Relaxed structures: I-42m Cu2CdSnTe4(001) on Pm-3m BaSnO3(100)

2 cells of Cu2CdSnTe4(001) on 5 of BaSnO3(100), with [110] along [012]; the film is strained by +4.9% and +4.9% in the plane and −6.8% along its normal. The learned potential PET-MAD placed the film on the substrate, for up to three pairs of terminations. DFT then relaxed up to 6 Å on each side of the interface, with the rest of the substrate held and the rest of the film rigid, and the same atoms of each slab alone.

The interface (25 Ba, 8 Cd, 16 Cu, 75 O, 33 Sn and 32 Te atoms), relaxed in r2SCAN+rVV10:
189
Lattice="4.1233 8.2465 0 -8.2465 4.1233 0 0 0 56" pbc="T T F"
O -2.065 2.06 7.024
O -6.188 6.183 7.024
O -2.065 6.183 7.024
O 2.059 6.183 7.024
O -2.065 10.307 7.024
Ba -8.245 4.122 7.148
Ba -4.122 4.122 7.148
Ba 0.001 4.122 7.148
Ba -4.122 8.245 7.148
Ba 0.001 8.245 7.148
Sn -2.063 2.059 9.063
O 0 2.06 9.084
O -6.184 4.122 9.084
O -2.061 4.122 9.084
Sn -6.186 6.183 9.063
O -4.123 6.183 9.084
Sn -2.063 6.183 9.063
O 0 6.183 9.084
Sn 2.061 6.183 9.063
O -6.184 8.245 9.084
O -2.061 8.245 9.084
O 2.062 8.245 9.084
O -4.123 10.307 9.084
Sn -2.063 10.306 9.063
O 0 10.307 9.084
O -2.063 2.062 11.133
O -6.186 6.185 11.133
O -2.063 6.185 11.133
O 2.061 6.185 11.133
O -2.063 10.309 11.133
Ba -4.126 4.12 11.162
Ba -0.003 4.12 11.162
Ba -4.126 8.244 11.162
Ba -0.002 8.244 11.162
Ba 4.121 8.244 11.162
O -4.123 2.062 13.197
Sn -2.062 2.062 13.197
O 0 2.062 13.197
O -6.185 4.123 13.197
O -2.062 4.123 13.197
O 2.062 4.123 13.197
Sn -6.185 6.185 13.197
O -4.123 6.185 13.197
Sn -2.062 6.185 13.197
O 0 6.185 13.197
Sn 2.062 6.185 13.197
O -2.062 8.247 13.197
O 2.062 8.246 13.197
O -4.123 10.308 13.197
Sn -2.062 10.308 13.197
Ba 0 0 15.258
O -2.062 2.062 15.258
Ba -4.123 4.123 15.258
Ba 0 4.123 15.258
O -6.185 6.185 15.258
O -2.062 6.185 15.258
O 2.062 6.185 15.258
Ba -4.123 8.246 15.258
Ba 0 8.246 15.258
O -2.062 10.308 15.258
O -4.123 2.062 17.32
Sn -2.062 2.062 17.32
O 0 2.062 17.32
O -6.185 4.123 17.32
O -2.062 4.123 17.32
O 2.062 4.123 17.32
Sn -6.185 6.185 17.32
O -4.123 6.185 17.32
Sn -2.062 6.185 17.32
O 0 6.185 17.32
Sn 2.062 6.185 17.32
O -2.062 8.247 17.32
O 2.062 8.246 17.32
O -4.123 10.308 17.32
Sn -2.062 10.308 17.32
Ba 0 0 19.382
O -2.062 2.062 19.382
Ba -4.123 4.123 19.382
Ba 0 4.123 19.382
O -6.185 6.185 19.382
O -2.062 6.185 19.382
O 2.062 6.185 19.382
Ba -4.123 8.246 19.382
Ba 0 8.246 19.382
O -2.062 10.308 19.382
O -4.125 2.063 21.438
Sn -2.061 2.062 21.421
O 0.003 2.061 21.437
O -6.185 4.124 21.403
O -2.067 4.129 21.43
Sn -6.185 6.184 21.433
O -4.122 6.208 21.423
O 2.069 8.242 21.431
O -4.124 10.286 21.422
Sn -2.062 10.31 21.433
O 2.042 4.127 21.475
Sn -2.067 6.186 21.453
O 0 6.185 21.478
Sn 2.068 6.184 21.453
O -2.041 8.243 21.474
O -2.06 2.061 23.455
Ba -4.122 4.128 23.479
Ba -0.008 4.146 23.507
O -6.12 6.113 23.486
O -2.136 6.129 23.549
O 2.139 6.243 23.55
Ba -4.123 8.246 23.523
Ba 0.008 8.223 23.507
O -2.13 10.381 23.485
Ba -4.123 12.366 23.481
O -0.016 2.116 25.364
O 0 6.184 25.419
O -6.134 8.22 25.391
O -2.115 8.277 25.395
O 0.017 10.241 25.362
Sn -2.063 2.062 25.47
Sn -6.237 6.212 25.516
Sn -2.009 10.285 25.515
Sn 2.015 6.133 25.619
Sn -2.015 6.239 25.619
O -6.138 4.124 25.655
O -2.236 4.087 25.684
O -4.174 6.069 25.718
O 2.228 8.283 25.689
O -4.065 10.454 25.722
Cu -4.121 4.492 26.906
Cu -4.167 12.008 26.939
Te 0.419 1.51 28.472
Te -4.505 2.622 28.475
Te 2.464 6.116 28.484
Te -2.457 6.234 28.479
Cd -4.107 8.246 29.736
Sn 0.005 6.204 29.922
Cd -2.042 2.076 30
Sn -6.166 4.129 30.127
Te -0.971 4.158 31.67
Te -5.099 6.226 31.668
Te 1.016 8.235 31.67
Te -3.11 10.276 31.661
Cu 1.051 3.099 32.898
Cu -3.07 5.161 32.894
Cu 3.115 7.222 32.894
Cu -1.01 9.284 32.898
Te -0.018 1.055 34.113
Te -4.074 3.091 34.112
Te 2.111 5.153 34.112
Te -2.08 7.24 34.113
Sn -2.049 2.071 35.776
Cd -6.171 4.129 35.777
Cd 0.014 6.191 35.777
Sn -4.11 8.256 35.776
Te -1.026 4.094 37.44
Te -5.119 6.223 37.437
Te 1.066 8.284 37.437
Te -3.088 10.279 37.44
Cu 1.054 3.099 38.652
Cu -3.072 5.16 38.656
Cu 3.113 7.222 38.656
Cu -1.008 9.284 38.652
Te 0.05 1.03 39.87
Te -4.141 3.117 39.871
Te 2.044 5.179 39.871
Te -2.012 7.214 39.87
Cd -2.048 2.067 41.535
Sn -6.172 4.133 41.534
Sn 0.013 6.194 41.534
Cd -4.109 8.252 41.535
Te -0.996 4.161 43.196
Te -5.149 6.156 43.199
Te 1.036 8.218 43.199
Te -3.057 10.346 43.196
Cu 1.051 3.099 44.414
Cu -3.07 5.161 44.411
Cu 3.115 7.222 44.411
Cu -1.01 9.284 44.414
Te -0.009 1.058 45.619
Te -4.071 3.083 45.617
Te 2.114 5.145 45.617
Te -2.07 7.243 45.619
Sn -2.043 2.066 47.281
Cd -6.163 4.128 47.32
Cd 0.022 6.19 47.32
Sn -4.105 8.251 47.281
Cu 1.052 3.095 48.942
Cu -1.01 9.28 48.942
Te -1.152 4.127 48.961
Te -4.99 6.19 48.964
Te 1.195 8.252 48.964
Te -3.213 10.312 48.961

The strained slab of I-42m Cu2CdSnTe4(001) alone (8 Cd, 16 Cu, 8 Sn and 32 Te atoms), relaxed in r2SCAN+rVV10:
64
Lattice="4.1233 8.2465 0 -8.2465 4.1233 0 0 0 34.56" pbc="T T F"
Te 0.136 1.13 6.942
Te -4.204 3.029 6.942
Te 1.981 5.091 6.942
Te -1.926 7.315 6.942
Cu -3.069 5.175 6.975
Cu 3.116 7.237 6.975
Cd -2.038 2.07 8.605
Sn -6.161 4.133 8.635
Sn 0.024 6.195 8.635
Cd -4.1 8.255 8.605
Te -0.994 4.16 10.305
Te -5.142 6.167 10.306
Te 1.043 8.228 10.306
Te -3.056 10.345 10.305
Cu 1.055 3.1 11.522
Cu -3.066 5.162 11.519
Cu 3.119 7.223 11.519
Cu -1.006 9.285 11.522
Te -0.014 1.056 12.738
Te -4.07 3.092 12.736
Te 2.115 5.154 12.736
Te -2.076 7.242 12.738
Sn -2.045 2.072 14.4
Cd -6.167 4.13 14.401
Cd 0.018 6.192 14.401
Sn -4.106 8.257 14.4
Te -1.022 4.096 16.065
Te -5.115 6.224 16.062
Te 1.07 8.285 16.062
Te -3.084 10.28 16.065
Cu 1.057 3.1 17.277
Cu -3.068 5.162 17.28
Cu 3.117 7.223 17.28
Cu -1.004 9.285 17.277
Te 0.053 1.031 18.494
Te -4.138 3.118 18.496
Te 2.047 5.18 18.496
Te -2.008 7.216 18.494
Cd -2.044 2.069 20.159
Sn -6.168 4.134 20.158
Sn 0.017 6.195 20.158
Cd -4.106 8.254 20.159
Te -0.992 4.162 21.82
Te -5.146 6.157 21.823
Te 1.039 8.219 21.823
Te -3.053 10.347 21.82
Cu 1.055 3.1 23.039
Cu -3.066 5.162 23.035
Cu 3.119 7.223 23.035
Cu -1.006 9.285 23.039
Te -0.005 1.059 24.243
Te -4.068 3.084 24.242
Te 2.117 5.146 24.242
Te -2.067 7.244 24.243
Sn -2.04 2.067 25.906
Cd -6.159 4.129 25.944
Cd 0.026 6.191 25.944
Sn -4.101 8.252 25.906
Cu 1.055 3.096 27.566
Te -1.148 4.128 27.585
Te -4.986 6.191 27.588
Te 1.199 8.253 27.588
Cu -1.006 9.281 27.566
Te -3.21 10.313 27.585

The interface (25 Ba, 8 Cd, 16 Cu, 75 O, 33 Sn and 32 Te atoms), relaxed in r2SCAN+rVV10:
189
Lattice="4.1233 8.2465 0 -8.2465 4.1233 0 0 0 56" pbc="T T F"
Sn -2.063 2.06 6.91
O -0.001 2.059 6.892
O -6.182 4.122 6.892
O -2.059 4.122 6.892
Sn -6.187 6.184 6.91
O -4.124 6.182 6.892
Sn -2.063 6.184 6.91
O -0.001 6.182 6.892
Sn 2.06 6.184 6.91
O -6.182 8.245 6.892
O -2.059 8.245 6.892
O 2.064 8.245 6.892
O -4.124 10.306 6.892
Sn -2.063 10.307 6.91
O -0.001 10.306 6.892
O -2.062 2.061 8.937
Ba -4.125 4.12 8.883
Ba -0.002 4.12 8.883
O -6.185 6.184 8.937
O -2.062 6.184 8.937
O 2.062 6.184 8.937
Ba -4.125 8.243 8.883
Ba -0.002 8.243 8.883
Ba 4.122 8.243 8.883
O -2.062 10.307 8.937
O -4.123 2.061 10.993
Sn -2.061 2.06 10.998
O 0.001 2.061 10.993
O -6.183 4.122 10.993
O -2.059 4.122 10.993
Sn -6.184 6.183 10.998
O -4.123 6.184 10.993
Sn -2.061 6.183 10.998
O 0.001 6.184 10.993
Sn 2.062 6.183 10.998
O -6.183 8.245 10.993
O -2.059 8.245 10.993
O 2.064 8.245 10.993
O -4.122 10.308 10.993
Sn -2.061 10.306 10.998
Ba 0 0 13.053
O -2.062 2.062 13.053
Ba -4.123 4.123 13.053
Ba 0 4.123 13.053
O -6.185 6.185 13.053
O -2.062 6.185 13.053
O 2.062 6.185 13.053
Ba -4.123 8.246 13.053
Ba 0 8.246 13.053
O -2.062 10.308 13.053
O -4.123 2.062 15.115
Sn -2.062 2.062 15.115
O 0 2.062 15.115
O -6.185 4.123 15.115
O -2.062 4.123 15.115
O 2.062 4.123 15.115
Sn -6.185 6.185 15.115
O -4.123 6.185 15.115
Sn -2.062 6.185 15.115
O 0 6.185 15.115
Sn 2.062 6.185 15.115
O -2.062 8.247 15.115
O 2.062 8.246 15.115
O -4.123 10.308 15.115
Sn -2.062 10.308 15.115
Ba 0 0 17.176
O -2.062 2.062 17.176
Ba -4.123 4.123 17.176
Ba 0 4.123 17.176
O -6.185 6.185 17.176
O -2.062 6.185 17.176
O 2.062 6.185 17.176
Ba -4.123 8.246 17.176
Ba 0 8.246 17.176
O -2.062 10.308 17.176
O -4.123 2.062 19.238
Sn -2.062 2.062 19.238
O 0 2.062 19.238
O -6.185 4.123 19.238
O -2.062 4.123 19.238
O 2.062 4.123 19.238
Sn -6.185 6.185 19.238
O -4.123 6.185 19.238
Sn -2.062 6.185 19.238
O 0 6.185 19.238
Sn 2.062 6.185 19.238
O -2.062 8.247 19.238
O 2.062 8.246 19.238
O -4.123 10.308 19.238
Sn -2.062 10.308 19.238
Ba 0.001 0.002 21.275
O -2.038 2.075 21.297
Ba -4.12 4.125 21.279
Ba -0.004 4.122 21.279
O -6.186 6.185 21.299
O -2.085 6.171 21.297
O 2.058 6.162 21.293
Ba -4.125 8.245 21.276
Ba 0 8.247 21.28
O -2.059 10.331 21.293
O -4.116 2.077 23.323
O -0.009 6.17 23.324
O -2.058 8.243 23.301
O 2.057 8.25 23.3
O -4.124 10.308 23.316
Sn -2.052 2.062 23.37
O 0.02 2.068 23.39
O -6.189 4.142 23.386
O -2.062 4.123 23.362
Sn -6.185 6.185 23.376
O -4.144 6.179 23.388
Sn -2.073 6.186 23.37
Sn 2.053 6.18 23.356
O -6.183 8.227 23.385
Sn -2.054 10.313 23.356
Ba -4.103 4.055 25.323
Ba -0.022 4.192 25.323
Ba -0.001 8.247 25.29
Ba 4.057 8.182 25.283
Ba -4.061 8.309 25.286
O -2.068 2.045 25.402
O -2.058 6.202 25.402
O 2.052 6.218 25.372
O -2.053 10.274 25.372
O -6.182 6.187 25.494
Cu -6.198 6.171 27.371
Te -3.103 2.195 28.528
Te -1.05 6.045 28.526
Te -7.129 4.142 28.62
Te -5.278 8.213 28.619
Cu -0.016 8.244 28.731
Cd -1.001 1.042 30.22
Cd -3.156 7.193 30.217
Sn -5.138 3.106 30.271
Sn 0.981 5.131 30.269
Te -0.018 3.108 31.948
Te -4.145 5.131 31.95
Te 2.031 7.191 31.899
Te -2.071 9.294 31.897
Cu -2.083 4.119 33.148
Cu -6.207 6.182 33.145
Cu -0.022 8.244 33.145
Cu -4.145 10.304 33.148
Te -3.076 2.037 34.364
Te -7.261 4.137 34.363
Te -1.076 6.199 34.363
Te -5.138 8.222 34.364
Sn -1.045 1.022 36.026
Cd -5.172 3.082 36.028
Cd 1.013 5.144 36.028
Sn -3.107 7.207 36.026
Te -0.04 3.054 37.691
Te -4.128 5.18 37.688
Te 2.057 7.242 37.688
Te -2.101 9.239 37.691
Cu -2.084 4.121 38.903
Cu -6.206 6.18 38.907
Cu -0.021 8.242 38.907
Cu -4.146 10.306 38.903
Te -3.137 2.076 40.121
Te -7.199 4.099 40.122
Te -1.014 6.16 40.122
Te -5.199 8.261 40.121
Cd -1.048 1.021 41.786
Sn -5.169 3.084 41.785
Sn 1.016 5.145 41.785
Cd -3.11 7.205 41.786
Te -0.005 3.118 43.447
Te -4.163 5.116 43.45
Te 2.022 7.177 43.45
Te -2.067 9.303 43.447
Cu -2.083 4.119 44.665
Cu -6.207 6.182 44.662
Cu -0.022 8.244 44.662
Cu -4.145 10.304 44.665
Te -3.08 2.046 45.87
Te -7.268 4.134 45.868
Te -1.083 6.196 45.868
Te -5.141 8.231 45.87
Sn -1.052 1.023 47.532
Sn -3.114 7.208 47.532
Cd -5.177 3.088 47.571
Cd 1.008 5.15 47.571
Te 0.061 2.973 49.212
Cu -2.086 4.116 49.192
Te -4.232 5.264 49.214
Te 1.953 7.326 49.214
Te -2 9.158 49.212
Cu -4.148 10.301 49.192
